Relaxed structures: amorphous Ge18As15Te44.9Se22.1

A learned potential made each cell by melting and quenching, and set its density. DFT then relaxed only the atoms.

A cell of the glass (As12Ge14Se18Te36), relaxed in r2SCAN-D3:
80
Lattice="13.8977 0 0 0 13.8977 0 0 0 13.8977" pbc="T T T"
Te 13.681 2.982 0.108
Te 7.545 13.209 0.133
Ge 3.252 5.142 0.321
Se 1.428 6.736 0.315
As 11.189 11.84 0.681
Ge 7.191 1.88 0.779
Ge 3.381 1.228 0.919
Se 4.462 9.216 1.095
Te 9.456 3.077 1.219
As 2.248 10.033 1.635
Te 6.515 6.1 1.937
As 9.232 12.568 2.03
Te 11.876 7.333 2.157
Se 8.45 10.287 2.222
Te 1.611 13.889 2.284
As 4.342 4.891 2.58
As 0.579 6.704 2.564
Te 12.895 11.341 2.595
Te 5.204 2.246 2.654
Se 5.352 12.007 2.796
Ge 3.02 11.865 3.223
Se 1.668 8.634 3.498
Te 0.487 3.285 3.681
Te 10.938 4.619 3.815
Ge 11.677 9.417 3.861
Ge 6.733 7.082 4.352
Te 11.405 0.138 4.469
Ge 9.247 9.932 4.466
Te 6.7 13.367 4.505
Se 9.008 7.591 4.751
Te 5.088 8.995 5.007
As 13.167 5.114 5.141
Te 9.933 2.371 5.241
Te 2.37 2.295 5.494
Te 1.989 12.298 5.59
Se 13.039 9.144 5.819
Se 6.081 5.406 5.944
Se 2.22 6.371 6.112
Te 7.727 11.392 6.138
Ge 4.457 7.052 6.547
Ge 11.811 13.102 6.908
Te 12.379 3.697 7.189
Ge 2.285 4.256 7.208
Te 2.521 10.219 7.306
Te 11.46 10.488 7.269
Te 0.044 0.151 8.069
Te 4.124 1.123 8.12
Te 9.366 5.329 8.2
Se 9.922 13.636 8.253
Se 8.113 9.216 8.432
Te 4.486 3.901 8.518
Te 4.549 11.511 8.688
Se 0.484 4.311 8.754
Se 4.35 7.541 8.881
Ge 5.981 9.324 9.217
As 10.664 1.757 9.4
Te 6.521 0.869 9.805
Te 11.109 6.506 9.958
As 12.935 1.153 10.225
Te 7.445 5.559 10.222
Te 0.159 9.444 10.626
Te 10.618 11.422 10.996
Se 2.74 2.332 11.219
As 8.785 7.542 11.367
Te 9.195 1.17 11.502
Te 1.12 11.816 11.533
Ge 12.679 13.009 11.523
Ge 4.923 1.501 11.753
Te 11.781 4.468 11.762
Te 6.257 9.437 11.848
Se 4.516 6.21 12.521
As 9.208 4.134 12.556
As 3.906 8.575 12.728
Se 6.069 3.207 12.996
Te 12.872 8.593 12.958
As 10.579 9.888 13.06
Se 4.379 13.616 13.271
Ge 2.28 2.991 13.455
Se 9.11 6.526 13.46
Te 12.382 0.239 13.894

A cell of the glass (As12Ge15Se18Te36), relaxed in r2SCAN-D3:
81
Lattice="13.9441 0 0 0 13.9441 0 0 0 13.9441" pbc="T T T"
Te 4.938 5.538 0.174
Se 6.469 13.89 0.247
Ge 5.214 11.913 0.403
Te 0.187 1.622 0.656
Ge 13.303 4.167 0.738
Ge 4.697 1.505 0.844
Te 13.558 8.984 1.339
Te 9.525 1.39 1.569
As 3.016 0.35 2.254
Te 10.185 12.789 2.402
Te 5.685 3.143 2.652
Te 2.097 6.26 2.688
Te 8.791 7.243 2.68
Se 12.259 7.256 2.717
Se 5.262 11.168 2.654
As 1.81 8.859 2.772
As 13.632 5.293 3.06
Se 6.251 7.472 3.21
Se 0.473 12.582 3.409
Ge 4.768 13.284 3.632
Se 12.251 1.745 4.004
Te 6.76 1.021 4.096
Te 2.495 2.157 4.111
Ge 0.382 0.674 4.665
As 8.646 3.874 5
Se 0.983 9.039 5.032
Ge 10.643 13.319 4.951
Te 7.565 10.52 5.084
Se 11.42 10.78 5.098
Ge 13.749 11.101 5.141
Te 10.81 5.511 5.291
Ge 6.502 7.131 5.536
Te 3.701 12.398 5.792
Ge 11.785 3.178 5.952
Se 6.788 4.884 6.219
Te 13.879 6.024 6.329
Se 8.394 8.399 6.296
Te 4.296 8.109 6.435
Te 7.776 12.683 6.744
Se 13.904 0.213 6.99
Te 9.485 2.338 6.953
As 0.042 3.58 7.055
As 3.353 5.807 7.297
As 0.759 11.935 7.274
Ge 5.303 13.422 7.537
Te 11.62 8.985 7.63
Se 5.697 1.787 7.793
Ge 12.786 11.131 8.609
Te 3.279 1.872 8.932
Se 5.057 5.137 8.951
Se 11.044 12.695 8.999
Te 1.749 6.736 9.168
As 9.391 10.896 9.151
Te 12.948 3.572 9.463
Te 3.781 13.128 9.682
Se 11.666 7.611 9.877
Se 4.394 10.138 10.054
Te 0.426 1.423 10.363
Te 7.741 7.946 10.439
As 3.395 5.33 10.682
Se 7.839 12.047 10.721
Ge 10.089 9.136 10.809
Te 13.896 10.321 11.013
Te 7.988 4.415 11.213
Ge 6.525 10.124 11.214
Te 8.663 1.754 11.442
Ge 2.681 10.324 11.819
As 4.585 7.026 12.003
Te 4.06 2.038 12.309
Ge 1.518 2.517 12.537
Te 0.918 5.009 12.704
Te 10.727 12.362 12.702
Te 13.442 12.551 12.726
Te 2.451 8.063 13.07
As 10.721 1.695 13.167
Te 10.46 9.647 13.356
Te 10.902 4.296 13.555
Se 6.25 9.939 13.552
Te 2.691 12.169 13.709
As 7.438 4.719 13.771
Te 8.457 7.158 13.894

A cell of the glass (As12Ge14Se17Te35), relaxed in r2SCAN-D3:
78
Lattice="13.7728 0 0 0 13.7728 0 0 0 13.7728" pbc="T T T"
Te 4.028 10.832 0.505
Te 8.637 6.679 0.903
Se 7.526 11.943 0.851
Te 9.962 4.276 1.043
Te 11.44 10.46 0.986
Ge 3.41 4.337 1.421
As 6.242 1.487 1.527
Te 3.73 0.779 1.87
Te 6.028 4.099 1.902
Te 0.143 3.839 2.074
Te 3.637 7.031 2.093
Ge 9.4 11.661 2.063
Te 0.978 9.367 2.303
Se 10.522 13.748 2.621
Te 0.514 12.066 3.547
As 2.248 3.648 3.64
Se 10.028 3.687 3.568
As 5.74 6.867 3.703
Te 13.582 7.455 3.889
Te 6.967 1.037 4.012
Ge 12.355 3.514 4.087
Se 8.876 10.526 4.126
Ge 12.105 13.267 4.305
As 11.049 9.541 4.398
As 5.307 12.884 4.397
As 2.487 5.97 4.513
Te 10.326 7.027 4.56
Te 5.71 9.342 4.624
Te 3.12 10.119 5.062
Se 12.922 1.558 5.289
Se 4.689 5.58 5.43
Te 3.313 0.387 5.736
Te 12.799 5.312 6.04
Te 8.077 7.292 6.153
Se 11.312 12.703 6.537
Ge 11.181 10.356 6.701
Te 6.595 12.351 6.652
Te 1.658 4.412 6.772
Te 9.154 3.532 7.255
As 0.95 11.748 7.321
Te 13.535 9.38 7.607
As 3.162 10.631 7.652
As 4.284 12.886 7.796
Ge 8.982 5.968 8.202
Te 11.393 2.504 8.434
Se 9.576 10.08 8.413
Te 5.848 2.548 8.522
Te 5.75 8.639 8.795
Te 2.294 6.031 9.024
Se 11.137 6.474 9.107
Te 3.35 1.727 9.361
Se 0.244 1.067 9.593
Ge 0.671 12.49 9.725
Te 7.056 6.361 9.852
Ge 10.726 8.646 9.933
Se 8.836 0.126 10.261
As 13.083 9.329 10.317
Ge 2.819 3.987 10.576
Ge 10.2 2.022 10.684
Se 2.543 11.413 10.753
Te 12.254 11.718 10.783
Te 4.065 8.209 10.912
Ge 6.484 2.62 11.027
Se 5.909 12.608 10.972
Te 8.721 4.005 11.445
Se 9.278 9.09 11.736
Ge 13.758 1.671 11.889
Se 0.786 3.88 11.921
As 7.299 0.439 12.078
Te 4.841 4.276 12.266
Ge 3.942 12.597 12.324
Se 11.524 1.494 12.614
Te 5.745 9.2 12.957
As 3.132 1.045 13.086
Te 0.729 8.693 13.25
Se 0.935 0.136 13.413
Te 12.557 6.793 13.43
Ge 10.459 8.315 13.686

A cell of the glass (As12Ge15Se18Te37), relaxed in r2SCAN-D3:
82
Lattice="14.0097 0 0 0 14.0097 0 0 0 14.0097" pbc="T T T"
Se 11.416 12.431 0.34
Te 7.452 0.651 0.916
Se 5.698 7.692 0.864
As 8.256 3.205 1.034
Te 2.952 4.85 1.057
As 4.654 2.812 1.332
Ge 11.023 10.28 1.318
Ge 12.354 3.05 1.39
As 13.577 12.348 1.434
Ge 8.593 10.266 1.644
Se 4.175 11.434 1.763
Te 0.567 1.873 1.983
Ge 7.519 8.134 2.345
As 6.447 4.192 2.388
As 4.317 6.574 2.519
Se 9.168 6.39 2.57
Se 2.425 8.133 2.637
As 12.882 10.407 2.907
Se 3.694 1.683 3.219
Se 13.129 6.045 3.174
Se 10.945 3.362 3.295
Te 7.733 11.898 3.45
Te 2.627 12.274 3.692
Ge 11.005 7.799 3.759
Te 11.312 0.213 3.929
As 5.716 0.697 4.075
Ge 1.138 6.848 4.181
Ge 0.445 2.961 4.39
As 11.448 11.619 4.536
Te 6.901 3.002 4.648
Te 6.607 8.276 4.826
Te 2.413 4.723 4.942
Ge 12.421 4.412 4.992
Te 9.008 9.991 5.079
Ge 8.175 5.948 5.182
Se 1.229 1.06 5.678
Te 3.308 10.752 5.803
Se 0.387 8.379 5.853
As 10.038 0.346 6.249
Te 10.363 7.073 6.282
Se 5.015 0.335 6.373
As 5.611 12.037 6.403
Te 13.037 11.481 6.575
Te 10.327 2.773 7.197
Se 3.698 7.538 7.384
Ge 12.021 13.617 7.604
Te 13.96 1.398 7.849
Te 3.441 3.335 7.777
Ge 1.353 7.555 7.878
Te 7.101 5.674 8.196
Te 7.845 2.974 8.61
Ge 4.447 5.609 8.582
Te 0.402 5.267 8.674
Te 7.959 13.294 8.847
Se 6.606 9.737 8.871
As 5.525 11.82 8.868
Te 9.183 10.815 9.211
Te 0.507 9.331 9.633
Te 4.89 2.213 9.872
Te 2.751 10.968 9.853
Te 11.442 12.717 9.997
Te 10.765 4.664 10.617
Te 12.821 6.565 10.598
Se 13.955 2.213 11.062
Te 4.045 6.166 11.092
Te 8.91 0.308 11.272
Te 8.355 7.617 11.295
Te 3.629 3.573 11.981
As 9.96 9.54 12.053
Te 4.109 10.074 12.053
Te 0.11 13.925 12.149
Ge 12.273 3.341 12.339
Te 6.269 0.423 12.478
Te 2.865 0.104 12.802
Te 7.429 4.138 12.788
Ge 9.523 5.828 12.889
Te 8.106 11.051 13.239
Se 11.124 1.808 13.732
Se 11.323 8.479 13.815
Se 0.639 10.895 13.807
Ge 2.895 11.671 13.776
Se 12.933 4.915 13.996

A cell of the glass (As12Ge14Se18Te36), relaxed in r2SCAN-D3:
80
Lattice="13.8977 0 0 0 13.8977 0 0 0 13.8977" pbc="T T T"
Se 3.618 12.841 0.052
As 10.932 7.206 0.303
Te 11.029 0.668 0.354
Se 1.854 7.702 0.447
Te 5.307 9.493 0.437
Ge 1.366 12.606 0.639
Ge 3.709 3.485 0.718
Ge 0.236 9.536 0.654
Ge 4.783 1.046 0.807
Se 1.098 1.04 1.119
Te 5.528 5.308 1.285
Se 12.267 8.582 1.825
Ge 12.851 1.488 2.002
Te 7.482 2.267 1.957
As 9.12 0.178 2.082
As 9.879 3.915 2.06
Te 9.357 6.512 2.338
Te 12.673 4.146 2.419
Se 1.056 11.004 2.391
Se 2.247 4.104 2.562
Te 9.25 10.503 2.716
Te 3.947 7.988 3.177
Te 6.747 11.54 3.211
Te 3.861 0.471 3.85
Se 12.62 0.273 3.989
Ge 10.327 0.87 4.154
Ge 3.347 2.984 4.326
Te 6.177 7.417 4.629
Te 10.164 3.415 4.694
Se 5.402 4.09 4.859
As 2.565 9.11 5.136
Ge 6.346 9.894 5.218
Ge 9.802 10.989 5.229
Te 6.294 0.394 5.362
Te 12.272 10.308 5.528
Se 1.779 2.976 6.115
Se 2.443 6.859 6.064
Se 4.215 10.533 6.183
Te 9.475 13.423 6.198
Te 12.173 6.572 6.373
Se 8.274 9.851 6.682
Te 0.494 13.308 6.894
As 2.63 0.863 6.992
As 5 4.066 7.253
Ge 0.567 7.055 7.483
Te 12.054 2.554 7.564
Te 6.006 1.633 7.852
Se 6.751 5.555 7.928
As 12.101 9.521 8.055
Se 0.575 9.289 8.32
Ge 12.275 4.914 8.407
Te 4.928 7.305 8.543
Te 6.547 12.225 9.026
Se 0.638 5.387 9.164
As 0.69 12.381 9.329
Te 10.248 0.897 9.425
Te 12.02 11.772 9.466
Te 2.965 1.168 9.653
Te 8.876 3.197 10.095
Se 9.004 6.873 10.087
Ge 11.118 5.801 10.428
As 5.965 8.882 10.383
Te 3.659 10.127 10.385
Te 8.755 12.641 10.597
Te 0.436 0.711 10.666
Ge 5.013 4.261 10.896
As 10.042 8.871 11.059
As 4.933 12.342 11.125
Se 12.238 7.829 11.19
Te 5.624 1.729 11.951
Te 11.266 3.843 12.134
As 2.61 7.255 12.116
Te 2.71 4.525 12.298
Ge 5.065 7.801 12.389
Te 6.641 5.673 12.675
Te 13.893 11.359 12.694
Te 6.786 11.298 12.804
Te 8.097 2.469 12.945
Se 9.319 8.819 13.358
Te 13.437 4.769 13.753

A cell of the glass (As12Ge14Se17Te35), relaxed in r2SCAN-D3:
78
Lattice="13.7728 0 0 0 13.7728 0 0 0 13.7728" pbc="T T T"
Te 8.137 5.585 0.134
Te 1.09 1.611 0.495
Te 10.937 8.673 0.739
Se 3.591 6.781 0.788
Te 13.082 5.224 0.92
Ge 7.018 1.488 1.131
Te 9.816 11.325 1.062
Te 0.298 10.546 1.316
Ge 3.507 2.217 1.355
Te 4.315 10.526 1.482
Te 10.84 1.444 1.703
As 2.286 12.189 1.785
Se 4.9 0.408 1.95
Ge 3.203 8.405 2.519
Ge 8.447 6.399 2.615
Te 8.704 0.018 2.733
Te 7.526 8.889 2.656
Te 3.081 3.961 3.325
Te 0.74 8.604 3.286
Te 0.36 4.11 3.356
Se 6.599 5.319 3.666
Te 10.745 5.84 3.818
Te 11.645 10.463 3.818
Te 7.551 2.939 3.86
Te 5.659 11.831 4.347
As 1.121 0.508 4.558
Te 4.372 7.587 4.884
Se 1.869 11.953 4.858
As 6.511 9.442 4.97
Se 12.681 0.046 5.458
Ge 13.358 11.54 5.503
Te 9.801 11.266 5.7
Se 10.401 2.124 5.835
Se 3.987 1.882 6.232
Ge 9.652 5.372 6.153
As 8.363 3.282 6.408
Te 6.918 12.945 6.626
Se 8.377 7.357 6.666
As 1.819 1.065 6.825
As 2.93 8.734 6.835
Te 0.503 3.382 6.902
Te 12.34 8.151 7.202
Ge 9.933 9.12 7.179
Ge 11.808 2.824 7.649
Se 5.58 5.01 7.581
As 13.7 10.299 7.619
Te 5.021 0.491 8.147
Se 11.065 5.062 8.11
Te 5.026 9.555 8.145
Te 1.919 6.71 8.743
Te 9.387 13.668 9.086
Se 8.882 9.751 9.228
Ge 3.969 5.013 9.265
Ge 7.256 5.615 9.342
Ge 12.498 11.373 9.485
Ge 11.579 1.224 9.593
Se 13.468 13.537 9.681
Te 3.025 2.713 10.083
Te 3.496 10.31 10.281
As 10.15 11.495 10.327
Te 13.452 4.949 10.76
Te 7.442 3.346 10.882
Ge 3.01 7.84 11.001
Te 5.173 6.293 11.242
Se 13.052 8.099 11.159
Se 13.483 10.461 11.477
Ge 5.146 2.392 11.6
Se 5.361 0.047 11.881
Te 11.709 2.388 11.921
As 10.75 8.254 11.979
Te 10.449 5.625 12.338
As 7.669 0.237 12.665
As 1.203 4.954 12.901
Te 1.722 13.016 13.079
As 1.684 7.433 13.155
Te 7.584 11.42 13.157
Se 11.054 0.147 13.271
Se 4.79 3.596 13.644
